Relaxed structures: amorphous Ga25Si15Se60

A learned potential made each cell by melting and quenching, and DFT then relaxed it at 0 K.

A cell of the glass, with its volume free (Ga24Se59Si15), relaxed in r2SCAN+rVV10:
98
Lattice="14.1728 0 0 0 14.1728 0 0 0 14.1728" pbc="T T T"
Se 12.794 11.777 0.227
Se 11.002 0.995 0.33
Se 0.472 1.275 0.535
Se 11.612 8.532 0.752
Se 9.468 4.539 1.135
Ga 4.735 5.618 1.063
Se 2.586 4.467 1.219
Se 13.034 4.852 1.209
Ga 12.88 13.866 1.33
Se 9.156 11.398 1.358
Si 11.329 10.669 1.559
Ga 4.005 13.148 1.795
Ga 7.242 3.809 1.93
Ga 9.868 2.245 1.989
Si 11.259 4.825 2.612
Se 2.829 11.207 2.622
Se 5.833 8.867 2.801
Si 0.998 1.237 2.856
Se 7.711 1.649 2.932
Se 0.268 7.598 2.889
Si 12.229 8.205 2.922
Se 3.264 1 2.979
Se 6.01 5.477 3.038
Se 6.033 12.613 3.462
Se 13.741 13.794 3.549
Ga 8.348 11.546 3.637
Ga 2.818 3.86 3.656
Si 4.747 10.698 3.657
Se 11.885 10.318 3.762
Se 11.246 2.837 3.893
Se 10.915 6.639 3.949
Se 0.62 3.082 4.104
Se 2.986 6.361 4.306
Se 10.019 13.258 4.437
Ga 9.235 1.502 4.936
Si 0.874 7.04 5.033
Si 6.411 8.773 5.013
Se 8.456 9.721 5.2
Se 4.508 3.242 5.463
Se 4.656 10.015 5.861
Ga 4.531 5.697 6.11
Se 6.742 6.767 6.06
Se 2.047 0.127 6.23
Se 13.793 5.607 6.287
Se 1.039 8.767 6.5
Se 11.489 8.465 6.695
Ga 10.778 13.083 6.723
Se 13.19 12.344 6.764
Si 3.489 1.7 7.011
Se 8.9 2.18 7.21
Se 12.65 2.23 7.212
Se 5.385 0.432 7.374
Ga 14.166 0.453 7.365
Si 13.447 7.593 7.421
Si 10.782 1.027 7.799
Se 9.313 11.617 8.025
Se 3.679 6.34 8.221
Ga 10.822 9.77 8.539
Se 2.401 2.649 8.75
Ga 5.836 8.072 8.72
Se 1.621 10.852 8.908
Si 13.865 11.975 8.949
Se 10.775 4.865 9.191
Si 4.651 13.747 9.37
Ga 3.883 4.371 9.526
Se 13.484 7.463 9.707
Ga 2.455 12.913 9.844
Se 0.247 14.04 9.848
Se 6.006 3.258 9.93
Se 5.961 11.861 9.863
Se 10.783 0.639 10.041
Se 9.613 8.394 10.032
Ga 10.299 12.523 10.063
Si 11.278 6.854 10.196
Se 12.284 10.928 10.209
Se 3.596 8.679 10.722
Ga 5.063 1.252 11.002
Se 6.634 6.748 11.309
Si 10.95 4.25 11.4
Se 2.882 5.339 11.561
Ga 4.558 10.656 11.659
Se 12.845 3.035 11.781
Ga 7.103 4.433 11.783
Se 9.078 3.11 12.038
Si 4.453 7.029 12.025
Ga 7.121 12.389 12.031
Se 9.426 11.942 12.185
Se 2.786 12.178 12.241
Se 2.976 1.462 12.335
Se 11.192 6.292 12.396
Se 6.426 0.381 12.85
Ga 8.63 9.325 13.244
Ga 3.493 3.581 13.294
Se 6.116 10.712 13.452
Ga 4.167 13.758 13.6
Se 5.871 3.798 13.843
Ga 12.7 2.8 14.158
Se 4.273 7.683 14.155

A cell of the glass, with its volume free (Ga26Se61Si15), relaxed in r2SCAN+rVV10:
102
Lattice="13.9873 0 0 0 13.9873 0 0 0 13.9873" pbc="T T T"
Se 7.694 3.461 0.002
Se 7.972 13.689 0.094
Ga 5.241 3.685 0.152
Se 1.249 0.974 0.528
Se 6.032 7.597 0.559
Ga 9.407 5.054 0.682
Si 3.502 1.353 0.983
Se 12.596 7.804 1.103
Ga 7.689 11.408 1.131
Se 11.626 4.007 1.211
Ga 5.862 9.836 1.671
Se 11.263 0.229 1.876
Se 1.082 5.138 1.983
Se 4.103 3.171 2.195
Si 12.9 5.807 2.155
Se 3.881 13.436 2.224
Se 0.705 11.539 2.446
Si 1.601 13.657 2.386
Se 8.835 6.422 2.504
Ga 10.597 2.359 2.831
Se 3.761 9.377 2.79
Se 8.671 12.286 3.172
Se 8.098 2.7 3.282
Se 10.883 9.418 3.566
Se 5.592 5.731 3.816
Se 0.694 0.989 3.931
Si 7.843 4.959 3.93
Se 7.222 8.874 3.986
Se 12.346 5.878 4.386
Se 0.565 8.781 4.559
Si 5.035 9.35 4.633
Si 7.567 11.057 4.641
Si 0.346 11.07 4.662
Si 12.375 8.117 4.763
Se 11.412 2.465 5.039
Se 5.464 11.512 5.353
Se 12.437 12.136 5.462
Ga 9.067 2.69 5.617
Si 10.987 10.373 5.625
Ga 1.833 0.38 5.916
Se 2.398 4.698 5.869
Si 4.558 5.841 5.871
Se 4.146 0.97 6.04
Se 8.743 5.064 5.975
Se 2.017 11.809 6.149
Se 4.15 8.086 6.344
Se 9.053 11.474 6.428
Se 7.84 0.954 6.659
Ga 11.302 0.365 6.913
Se 11.657 8.605 6.892
Ga 3.93 2.99 7.118
Se 0.072 1.334 7.237
Se 5.535 4.722 7.547
Se 7.642 7.993 7.51
Si 1.667 4.85 8.134
Se 13.405 4.909 8.29
Ga 7.863 10.218 8.262
Se 10.711 2.499 8.714
Ga 1.452 11.777 8.653
Ga 8.722 0.968 8.855
Se 6.178 11.746 8.907
Ga 8.614 4.292 8.989
Se 13.154 11.681 9.113
Ga 1.223 1.154 9.249
Se 2.355 6.684 9.213
Se 2.726 3.122 9.327
Se 10.476 6.134 9.268
Si 8.879 7.644 9.395
Se 2.949 13.479 9.353
Se 10.222 13.13 9.561
Se 9.766 9.812 9.773
Se 2.542 9.866 9.896
Ga 0.151 6.353 10.086
Ga 11.372 1.072 10.487
Se 5.234 8.155 10.522
Se 7.022 1.163 10.575
Ga 5.007 10.565 10.596
Se 6.431 5.174 10.915
Si 7.315 7.205 11.036
Se 13.151 8.476 11.025
Se 13.735 1.003 11.221
Ga 13.337 12.58 11.298
Ga 8.421 3.39 11.465
Ga 9.215 11.555 11.534
Si 1.175 9.53 11.734
Ga 7.249 13 11.729
Se 13.782 5.089 12.212
Ga 2.945 13.447 12.198
Se 10.547 1.904 12.607
Se 5.217 11.797 12.588
Se 3.73 5.136 12.707
Se 9.958 6.308 12.677
Ga 4.431 7.446 12.73
Se 11.354 12.156 12.84
Ga 12.293 6.926 12.904
Se 0.845 11.454 12.853
Se 4.646 1.58 13.015
Ga 7.991 8.072 13.119
Se 2.198 8.314 13.439
Ga 1.606 5.763 13.733
Si 10.3 0.03 13.837
Se 9.202 9.953 13.849

A cell of the glass, with its volume free (Ga24Se59Si15), relaxed in r2SCAN+rVV10:
98
Lattice="13.9757 0 0 0 13.9757 0 0 0 13.9757" pbc="T T T"
Ga 9.064 3.682 0.037
Si 1.041 1.923 0.212
Se 5.442 1.656 0.288
Si 12.646 3.832 0.313
Si 5.398 4.036 0.624
Se 13.384 7.445 0.56
Se 12.613 1.549 0.787
Se 4.877 11.856 0.851
Se 2.68 9.161 1.098
Se 5.815 7.473 1.2
Ga 6.999 11.146 1.519
Se 8.614 13.032 1.519
Se 9.786 6.637 1.698
Ga 9.29 8.993 1.949
Si 4.203 1.365 2.14
Si 1.062 7.841 2.052
Se 2.071 2.368 2.192
Si 12.039 6.647 2.283
Se 11.338 10.277 2.296
Se 8.927 3.049 2.421
Se 12.662 4.462 2.544
Si 6.577 3.828 2.635
Si 4.207 13.045 2.707
Ga 4.144 7.813 2.828
Se 2.16 12.072 2.998
Se 2.217 6.143 3.132
Ga 9.606 11.675 3.34
Se 7.737 9.998 3.553
Ga 9.238 5.154 3.732
Se 13.386 0.545 3.756
Se 0.44 9.263 3.771
Se 5.229 2.459 3.89
Ga 12.059 8.446 3.893
Se 6.937 5.624 4.068
Se 5.679 12.746 4.449
Si 1.095 13.286 4.613
Se 4.297 8.653 4.977
Ga 2.092 7.822 5.081
Se 10.984 5.106 5.366
Se 9.895 12.823 5.418
Se 10.355 8.871 5.516
Ga 12.209 13.502 5.539
Se 2.607 0.744 5.579
Se 13.941 11.891 6.047
Se 8.194 2.617 6.144
Si 4.225 13.213 6.184
Ga 10.175 6.828 6.788
Se 4.875 4.022 6.869
Se 0.752 7.866 7.008
Se 3.498 11.283 7.085
Se 12.285 1.361 7.212
Ga 9.827 10.815 7.399
Si 7.035 3.984 7.507
Ga 10.055 2.276 7.581
Se 7.823 6.253 7.561
Se 5.478 0.222 7.845
Se 1.269 4.336 8.115
Se 6.654 10.077 8.454
Si 1.647 6.497 8.566
Ga 1.186 11.229 8.749
Se 11.356 7.453 8.801
Se 1.453 0.066 8.949
Ga 3.534 3.973 8.875
Ga 5.143 11.843 8.871
Se 9.236 0.397 8.997
Se 12.053 11.658 9.05
Se 3.945 6.626 9.095
Ga 11.666 0.012 9.178
Se 10.654 3.874 9.439
Ga 3.712 0.522 9.689
Ga 8.747 5.433 9.662
Se 7.047 3.602 9.846
Ga 8.476 10.344 9.936
Si 9.998 8.479 10.353
Ga 9.068 2.285 10.469
Se 0.85 7.477 10.508
Se 3.804 2.658 10.773
Se 12.831 1.194 10.945
Se 4.392 12.61 10.968
Si 3.045 7.345 11.106
Ga 0.837 13.589 11.223
Se 8.13 12.225 11.35
Se 8.601 6.981 11.401
Ga 12.433 11.019 11.375
Se 4.311 9.131 11.832
Se 0.755 11.259 11.786
Se 11.48 8.933 12.011
Ga 11.426 0.66 12.778
Se 9.121 1.468 12.754
Se 3.36 5.905 12.864
Se 11.037 4.721 13.044
Se 0.594 3.871 13.074
Se 2.117 0.3 13.166
Se 7.116 4.684 13.174
Ga 9.274 11.793 13.369
Se 11.62 12.307 13.36
Si 4.138 7.85 13.7
Se 8.189 9.667 13.876

A cell of the glass, with its volume free (Ga26Se61Si15), relaxed in r2SCAN+rVV10:
102
Lattice="14.0903 0 0 0 14.0903 0 0 0 14.0903" pbc="T T T"
Ga 10.795 9.244 0.426
Se 8.79 13.535 0.69
Se 11.405 4.942 0.928
Se 7.558 5.329 1.18
Se 0.891 3.618 1.415
Se 8.544 9.624 1.422
Ga 6.965 7.702 1.523
Se 0.334 11.544 1.828
Ga 5.629 3.946 1.957
Se 1.582 7.554 1.986
Ga 3.964 8.05 1.989
Se 12.165 8.372 2.155
Se 3.177 1.059 2.44
Se 6.651 1.755 2.616
Se 10.042 2.758 2.726
Se 3.953 10.375 2.842
Ga 1.61 9.85 2.951
Si 12.81 10.405 3.004
Si 2.37 3.096 3.051
Se 10.94 11.564 3.324
Se 12.946 0.976 3.405
Se 3.953 4.689 3.471
Se 5.706 7.414 3.649
Si 4.884 0.907 3.981
Si 8.522 1.93 4.094
Se 5.623 12.926 4.269
Ga 11.73 2.895 4.466
Ga 11.478 13.522 4.603
Se 12.648 5.047 4.77
Ga 5.468 9.614 4.796
Se 14.088 9.608 4.811
Se 9.029 13.922 4.914
Se 7.702 10.549 4.978
Ga 0.399 0.49 5.213
Se 1.527 2.799 5.243
Se 8.84 6.888 5.269
Se 2.137 13.008 5.276
Se 7.793 3.393 5.643
Se 4.576 1.872 5.96
Si 8.883 9.009 6.091
Si 0.216 4.524 6.242
Se 1.34 6.445 6.275
Se 10.976 9.855 6.325
Ga 0.505 11.623 6.252
Se 12.816 13.29 6.646
Ga 5.543 13.852 6.581
Se 11.286 2.077 6.678
Ga 4.022 7.03 6.882
Se 4.518 9.699 6.951
Ga 7.817 0.075 7.257
Si 9.371 3.06 7.298
Si 8.336 6.299 7.435
Se 6.274 5.461 7.519
Ga 5.265 11.847 8.021
Se 0.022 3.398 8.213
Se 1.012 10.428 8.282
Se 7.998 11.871 8.321
Se 9.938 5.012 8.374
Se 8.386 8.45 8.406
Ga 10.871 8.873 8.456
Ga 0.739 7.71 8.551
Se 8.488 1.736 8.885
Se 2.538 0.34 9.095
Se 12.296 7.177 9.321
Se 4.24 3.207 9.565
Ga 1.987 4.01 9.643
Ga 1.944 12.16 9.628
Se 3.805 7.23 9.679
Ga 5.313 5.305 9.808
Se 11.766 10.696 10.004
Si 1.777 6.287 10.394
Se 4.235 11.248 10.418
Ga 8.034 12.759 10.472
Se 10.297 13.69 11.13
Ga 12.605 8.694 11.178
Se 6.46 0.188 11.289
Si 1.96 0.502 11.269
Se 7.14 5.686 11.31
Se 0.467 12.842 11.518
Se 1.11 2.586 11.748
Se 12.279 4.52 11.689
Se 8.421 10.61 11.773
Si 10.559 11.47 11.789
Si 4.967 12.765 12.045
Se 0.571 9.143 12.246
Se 10.8 7.711 12.608
Se 2.399 6.011 12.732
Se 9.051 2.697 12.8
Se 3.43 0.083 12.978
Si 9.936 0.642 13.254
Si 11.2 3.36 13.343
Ga 5.979 5.557 13.317
Si 12.425 6.116 13.349
Ga 1.832 11.336 13.402
Ga 2.354 3.747 13.585
Ga 0.526 7.237 13.743
Se 11.676 11.344 13.696
Se 12.067 1.282 13.819
Se 4.814 3.418 13.766
Se 5.157 7.852 13.946
Se 5.434 11.577 13.94
Ga 7.797 11.475 13.987

A cell of the glass, with its volume free (Ga24Se59Si15), relaxed in r2SCAN+rVV10:
98
Lattice="13.7651 0 0 0 13.7651 0 0 0 13.7651" pbc="T T T"
Se 5.761 3.106 0.222
Se 2.192 10.325 0.335
Si 0.006 9.412 0.372
Se 5.77 9.669 0.646
Se 7.729 6.104 0.763
Ga 9.776 7.437 0.832
Ga 7.461 1.604 0.894
Se 9.59 2.659 1.409
Se 9.533 9.762 1.571
Se 4.642 12.58 1.816
Se 11.265 5.937 2.023
Se 11.522 12.993 2.025
Si 13.687 0.105 2.214
Si 5.135 3.13 2.39
Ga 7.248 9.51 2.434
Ga 2.697 11.348 2.53
Se 13.235 9.614 2.63
Se 13.352 2.258 2.795
Ga 11.066 1.57 3.024
Se 3.176 2.119 3.016
Si 7.114 5.977 3.043
Se 4.946 5.245 3.176
Ga 12.858 7.248 3.307
Si 4.574 0.357 3.425
Se 6.621 1.552 3.369
Se 1.194 6.214 3.384
Ga 10.879 9.732 3.593
Se 1.139 12.738 3.697
Se 7.187 7.915 4.133
Se 3.483 9.748 4.143
Se 7.044 11.431 4.103
Se 8.505 4.572 4.25
Se 10.583 11.73 4.904
Se 11.357 7.944 5.076
Si 4.929 11.106 5.209
Se 10.378 1.558 5.281
Se 4.294 13.301 5.538
Ga 0.989 5.962 5.712
Se 12.571 4.799 5.859
Si 8.653 11.173 5.863
Se 2.938 4.39 6.054
Se 0.704 1.25 6.335
Ga 13.108 9.952 6.287
Ga 12.311 2.385 6.408
Si 7.763 4.889 6.476
Se 6.082 6.465 6.764
Se 1.325 7.968 6.904
Se 8.592 9.241 7.038
Se 7.073 2.778 7.193
Se 4.965 10.149 7.282
Se 7.877 12.643 7.42
Si 4.379 5.269 7.648
Ga 1.807 2.981 7.7
Ga 11.494 5.021 8.046
Se 9.234 5.855 8.004
Si 7.074 10.59 8.12
Se 11.813 12.873 8.344
Ga 0.284 13.664 8.348
Se 2.122 12.125 8.473
Se 3.862 1.639 8.555
Si 5.381 3.421 8.572
Se 11.645 2.712 8.73
Se 11.908 9.061 8.751
Ga 0.256 7.934 9.068
Se 3.442 6.571 9.253
Ga 0.26 3.545 9.489
Ga 12.668 11.113 9.627
Se 13 5.801 9.846
Si 1.184 11.179 10.329
Se 7.01 0.516 10.366
Se 0.508 1.174 10.477
Si 7.112 10.207 10.468
Se 1.774 9.024 10.647
Se 5.968 4.093 10.661
Ga 2.833 1.715 10.764
Ga 9.048 5.733 10.893
Se 6.98 7.969 10.852
Si 4.054 5.291 11.072
Se 9.125 10.928 11.232
Se 5.148 11.11 11.296
Se 2.284 3.909 11.569
Se 8.883 3.326 11.662
Ga 8.795 13.255 11.65
Se 10.978 0.472 11.876
Si 5.787 13.195 11.891
Se 10.68 7.351 12.394
Ga 1.868 12.213 12.464
Se 3.742 0.306 12.568
Se 12.268 10.496 12.776
Ga 10.706 2.794 12.936
Se 12.85 3.729 12.987
Se 4.13 6.42 13.018
Ga 6.152 7.707 13.153
Ga 12.145 12.825 13.422
Ga 12.307 5.977 13.536
Se 0.573 7.295 13.636
Se 0.543 0.202 13.719
Se 7.369 13.107 13.722

A cell of the glass, with its volume free (Ga26Se61Si15), relaxed in r2SCAN+rVV10:
102
Lattice="14.0679 0 0 0 14.0679 0 0 0 14.0679" pbc="T T T"
Si 6.749 7.895 0.097
Se 10.558 13.598 0.127
Se 8.803 2.394 0.285
Se 8.977 7.612 0.328
Si 12.299 12.153 0.294
Si 6.571 2.362 0.422
Se 4.762 10.958 0.588
Se 2.383 1.507 0.671
Se 11.558 10.04 0.732
Se 5.839 0.284 0.972
Ga 12.281 1.029 1.006
Ga 13.431 8.534 1.005
Se 13.313 6.136 1.159
Se 5.637 4.13 1.646
Se 13.772 13.256 1.611
Se 6.009 7.793 2.258
Si 5.76 10.057 2.434
Si 9.373 2.702 2.532
Se 11.652 2.817 2.521
Ga 10.695 5.877 2.603
Se 7.687 11.335 2.563
Ga 4.168 1.822 2.822
Se 0.344 9.21 3.153
Se 8.443 4.489 3.37
Se 8.814 0.695 3.579
Se 1.818 5.376 3.838
Se 9.533 8.316 3.857
Se 4.224 10.257 4.096
Si 8.857 10.417 4.306
Ga 0.289 7.125 4.41
Se 10.794 11.821 4.502
Ga 12.677 10.106 4.905
Se 5.79 13.614 5.014
Se 12.374 6.065 5.112
Se 2.421 0.489 5.191
Ga 11.338 8.165 5.451
Se 4.742 5.712 5.629
Si 5.509 11.416 5.567
Si 8.755 1.503 5.689
Se 12.533 0.687 5.972
Si 2.494 5.735 5.959
Se 7.448 10.278 6.09
Se 0.512 11.277 6.074
Se 6.807 2.543 6.235
Se 10.289 3.082 6.362
Se 1.763 7.916 6.433
Ga 0.567 13.74 6.355
Si 4.094 13.817 6.576
Ga 11.087 13.009 6.706
Se 7.858 5.92 6.826
Se 8.836 13.807 7.234
Si 8.359 3.71 7.398
Se 1.581 4.252 7.403
Se 4.096 11.65 7.361
Se 10.518 8.797 7.63
Si 5.646 6.176 7.668
Se 5.371 8.363 8.012
Se 4.539 1.198 8.261
Ga 14.057 11.603 8.425
Ga 12.991 2.162 8.5
Ga 9.352 6.913 8.484
Se 11.239 5.505 8.559
Se 11.69 11.584 8.589
Ga 0.708 7.808 8.699
Se 0.774 13.889 8.846
Ga 12.342 7.579 9.009
Se 8.189 10.897 9.226
Se 5.307 4.638 9.28
Ga 2.897 4.667 9.346
Ga 9.061 0.948 9.519
Se 8.488 3.316 9.618
Se 1.159 10.056 9.798
Ga 2.953 0.571 9.915
Ga 6.761 9.11 9.871
Se 2.624 6.985 10.124
Se 11.3 0.817 10.321
Ga 11.422 3.73 10.453
Se 8.07 7.096 10.508
Se 2.024 2.761 10.711
Ga 11.014 12.56 10.877
Se 7.532 14.023 11.048
Se 11.512 8.8 11.057
Si 8.634 12.027 11.13
Se 13.678 5.538 11.277
Se 5.038 9.84 11.324
Ga 13.645 9.817 11.679
Se 3.539 13.22 11.71
Se 13.177 12.159 12.135
Ga 1.403 6.702 12.213
Ga 9.86 7.266 12.195
Se 5.483 2.804 12.441
Se 10.253 4.927 12.538
Se 5.468 6.564 12.726
Ga 1.441 2.956 13.109
Se 8.358 10.92 13.091
Se 13.14 2.555 13.2
Si 6.254 10.002 13.187
Ga 4.125 0.721 13.345
Ga 12.524 4.986 13.288
Se 1.109 8.911 13.318
Si 4.701 4.676 13.699
Se 2.388 5.123 13.896
